Relaxed structures: R-3c Al2O3(0001) on F-43m InP(111)A

3 cells of Al2O3(0001) on 4 of InP(111)A, with [1-100] along [10-1]; the film is strained by +1.2% and +1.2% in the plane and −0.5% along its normal. The learned potential PET-MAD placed the film on the substrate, for up to three pairs of terminations. DFT then relaxed up to 6 Å on each side of the interface, with the rest of the substrate held and the rest of the film rigid, and the same atoms of each slab alone.

The interface (48 Al, 28 In, 72 O and 28 P atoms), relaxed in r2SCAN+rVV10:
176
Lattice="8.3241 0 0 4.162 7.2089 0 0 0 56" pbc="T T F"
P 4.209 2.432 7.486
P 8.28 2.431 7.483
P 6.242 5.951 7.483
In 0.385 0.223 8.584
In 3.786 0.215 8.576
In 2.081 3.165 8.583
In 6.245 3.604 8.559
P 6.245 3.603 11.12
P 10.407 3.626 11.093
P 8.344 7.197 11.092
P 12.468 7.197 11.094
In 6.243 1.217 11.944
In 4.178 4.798 11.944
In 8.311 4.798 11.943
In 2.082 1.201 11.959
P 2.081 1.202 14.499
P 6.243 1.202 14.499
P 4.162 4.806 14.499
P 8.324 4.806 14.499
In 4.162 2.403 15.349
In 8.324 2.403 15.349
In 6.243 6.007 15.349
In 10.405 6.007 15.349
P 4.162 2.403 17.898
P 8.324 2.403 17.898
P 6.243 6.007 17.898
P 10.405 6.007 17.898
In 0 0 18.747
In 4.162 0 18.747
In 2.081 3.604 18.747
In 6.243 3.604 18.747
P 0 0 21.296
P 4.162 0 21.296
P 2.081 3.604 21.296
P 6.243 3.604 21.296
In 2.081 1.202 22.146
In 6.243 1.202 22.146
In 4.162 4.806 22.146
In 8.324 4.806 22.146
P 2.081 1.202 24.694
P 6.243 1.202 24.694
P 4.162 4.806 24.694
P 8.324 4.806 24.694
In 4.161 2.396 25.476
In 6.248 6.01 25.464
In 10.4 6.01 25.477
In 8.324 2.402 25.776
P 4.176 2.416 27.996
P 6.217 5.986 27.977
P 10.43 5.996 27.999
In 8.318 7.196 28.292
P 8.342 2.404 28.568
In 2.265 3.697 29.175
In 6.095 3.692 29.164
In 4.168 7.021 29.169
P 4.187 4.805 30.556
Al 4.21 4.79 32.901
O 8.336 0.689 33.305
O 5.702 0.796 33.32
O 2.763 0.865 33.32
O 9.863 3.201 33.305
O 6.925 3.267 33.306
O 8.334 5.496 33.321
O 4.166 3.125 33.357
O 5.676 5.581 33.356
O 11.117 5.662 33.361
Al 8.375 7.192 33.391
Al 8.375 2.385 33.516
Al 5.59 2.404 34.159
Al 9.781 4.787 34.161
Al 5.589 7.175 34.159
Al 2.832 2.412 34.428
Al 6.96 4.782 34.428
Al 11.168 7.173 34.429
O 1.405 1.507 35.415
O 4.314 1.614 35.442
O 6.937 1.653 35.415
O 8.458 3.999 35.415
O 9.735 6.288 35.442
O 6.912 6.464 35.442
O 5.608 3.856 35.48
O 2.707 4.046 35.48
O 4.323 6.464 35.481
Al 4.213 4.789 36.294
Al 8.375 7.192 36.349
Al 8.375 2.386 36.364
Al 5.595 2.398 36.775
Al 9.776 4.787 36.776
Al 5.592 7.18 36.775
O 2.939 0.717 37.624
O 5.487 0.718 37.625
O 8.376 0.915 37.624
O 7.101 3.12 37.624
O 9.649 3.121 37.625
O 4.213 3.318 37.624
O 5.487 5.524 37.625
O 11.263 5.523 37.624
O 8.376 5.721 37.624
Al 2.826 2.385 38.45
Al 6.988 4.788 38.45
Al 11.15 7.191 38.45
Al 8.375 2.385 38.947
Al 4.213 4.788 38.947
Al 8.375 7.191 38.947
O 6.987 1.453 39.773
O 1.553 1.649 39.772
O 4.1 1.651 39.772
O 2.825 3.856 39.773
O 5.715 4.052 39.772
O 8.262 4.054 39.772
O 6.987 6.259 39.773
O 4.1 6.457 39.772
O 9.877 6.455 39.772
Al 5.601 2.385 40.6
Al 9.762 4.788 40.6
Al 5.601 7.191 40.6
Al 2.826 2.385 41.094
Al 6.988 4.788 41.094
Al 11.15 7.191 41.094
O 2.712 0.718 41.922
O 8.489 0.717 41.921
O 5.601 0.915 41.921
O 4.327 3.12 41.921
O 6.874 3.121 41.922
O 9.763 3.318 41.921
O 8.489 5.523 41.921
O 11.036 5.524 41.922
O 5.601 5.721 41.921
Al 8.376 2.385 42.747
Al 4.214 4.788 42.747
Al 8.376 7.191 42.747
Al 5.601 2.385 43.243
Al 9.763 4.788 43.243
Al 5.601 7.191 43.243
O 4.212 1.453 44.07
O 7.102 1.649 44.068
O 1.326 1.651 44.069
O 8.374 3.856 44.07
O 2.94 4.052 44.068
O 5.488 4.054 44.069
O 4.212 6.259 44.07
O 7.102 6.455 44.068
O 9.65 6.457 44.069
Al 2.826 2.385 44.904
Al 6.988 4.788 44.904
Al 11.15 7.191 44.904
Al 8.376 2.385 45.367
Al 4.214 4.788 45.367
Al 8.376 7.191 45.367
O 5.693 0.726 46.236
O 8.279 0.733 46.236
O 2.831 0.892 46.237
O 4.117 3.136 46.236
O 9.855 3.128 46.236
O 6.993 3.295 46.237
O 5.693 5.531 46.236
O 8.279 5.539 46.236
O 11.155 5.697 46.237
Al 5.601 2.386 47.233
Al 9.763 4.789 47.233
Al 5.601 7.192 47.233
Al 2.826 2.386 47.504
Al 6.988 4.789 47.504
Al 11.15 7.192 47.504
O 1.493 1.506 48.364
O 6.891 1.577 48.366
O 4.254 1.673 48.365
O 5.655 3.909 48.364
O 2.729 3.98 48.366
O 8.416 4.076 48.365
O 9.817 6.312 48.364
O 6.891 6.383 48.366
O 4.254 6.479 48.365
Al 8.375 2.386 48.532
Al 4.213 4.79 48.532
Al 8.375 7.192 48.532

The strained slab of R-3c Al2O3(0001) alone (48 Al and 72 O atoms), relaxed in r2SCAN+rVV10:
120
Lattice="8.3241 0 0 4.162 7.2089 0 0 0 28.8" pbc="T T F"
Al 8.385 2.381 6.76
Al 4.223 4.784 6.76
Al 8.385 7.187 6.76
O 8.345 0.69 6.877
O 5.707 0.789 6.877
O 2.778 0.858 6.878
O 4.183 3.093 6.878
O 9.87 3.192 6.877
O 6.94 3.261 6.877
O 8.344 5.496 6.878
O 5.708 5.595 6.877
O 11.102 5.664 6.877
Al 5.61 2.381 7.734
Al 9.772 4.784 7.734
Al 5.61 7.187 7.734
Al 2.835 2.381 8.005
Al 6.997 4.784 8.005
Al 11.159 7.187 8.005
O 1.442 1.47 9.008
O 4.32 1.629 9.009
O 6.905 1.639 9.008
O 5.604 3.873 9.008
O 2.743 4.043 9.008
O 8.483 4.032 9.009
O 9.766 6.276 9.008
O 4.32 6.435 9.009
O 6.905 6.445 9.008
Al 8.385 2.381 9.883
Al 4.223 4.784 9.884
Al 8.385 7.186 9.884
Al 5.61 2.38 10.338
Al 9.772 4.783 10.338
Al 5.61 7.186 10.338
O 2.949 0.712 11.178
O 5.496 0.713 11.179
O 8.385 0.91 11.178
O 7.111 3.115 11.178
O 9.658 3.116 11.179
O 4.223 3.313 11.178
O 5.496 5.519 11.179
O 11.273 5.518 11.178
O 8.385 5.716 11.178
Al 2.836 2.38 12.004
Al 6.998 4.783 12.004
Al 11.16 7.186 12.004
Al 8.385 2.38 12.501
Al 4.223 4.783 12.501
Al 8.385 7.186 12.501
O 6.997 1.448 13.327
O 1.562 1.644 13.326
O 4.11 1.646 13.326
O 2.834 3.851 13.327
O 5.724 4.047 13.326
O 8.272 4.049 13.326
O 6.997 6.254 13.327
O 4.11 6.452 13.326
O 9.886 6.45 13.326
Al 5.61 2.38 14.154
Al 9.772 4.783 14.154
Al 5.61 7.186 14.154
Al 2.836 2.38 14.649
Al 6.998 4.783 14.649
Al 11.16 7.186 14.649
O 2.721 0.713 15.476
O 8.498 0.712 15.475
O 5.61 0.91 15.475
O 4.336 3.115 15.475
O 6.883 3.116 15.476
O 9.772 3.313 15.475
O 8.498 5.518 15.475
O 11.046 5.519 15.476
O 5.61 5.716 15.475
Al 8.385 2.38 16.301
Al 4.223 4.783 16.301
Al 8.385 7.186 16.301
Al 5.61 2.38 16.798
Al 9.772 4.783 16.798
Al 5.61 7.186 16.798
O 4.222 1.448 17.624
O 1.335 1.646 17.623
O 7.112 1.644 17.622
O 8.384 3.851 17.624
O 2.95 4.047 17.622
O 5.497 4.049 17.623
O 4.222 6.254 17.624
O 7.112 6.45 17.622
O 9.659 6.452 17.623
Al 2.835 2.38 18.458
Al 6.997 4.783 18.458
Al 11.159 7.186 18.458
Al 8.385 2.38 18.921
Al 4.223 4.783 18.921
Al 8.385 7.186 18.921
O 5.703 0.72 19.79
O 8.289 0.728 19.791
O 2.84 0.886 19.791
O 4.127 3.131 19.791
O 9.865 3.123 19.79
O 7.002 3.289 19.791
O 5.703 5.526 19.79
O 8.289 5.534 19.791
O 11.164 5.692 19.791
Al 5.61 2.381 20.787
Al 9.772 4.784 20.787
Al 5.61 7.187 20.787
Al 2.836 2.381 21.058
Al 6.998 4.784 21.058
Al 11.16 7.187 21.058
O 1.502 1.501 21.919
O 6.901 1.571 21.92
O 4.263 1.668 21.919
O 5.664 3.904 21.919
O 2.739 3.975 21.92
O 8.425 4.071 21.919
O 9.826 6.307 21.919
O 6.901 6.377 21.92
O 4.263 6.473 21.919
Al 8.384 2.381 22.087
Al 4.222 4.784 22.087
Al 8.384 7.187 22.087
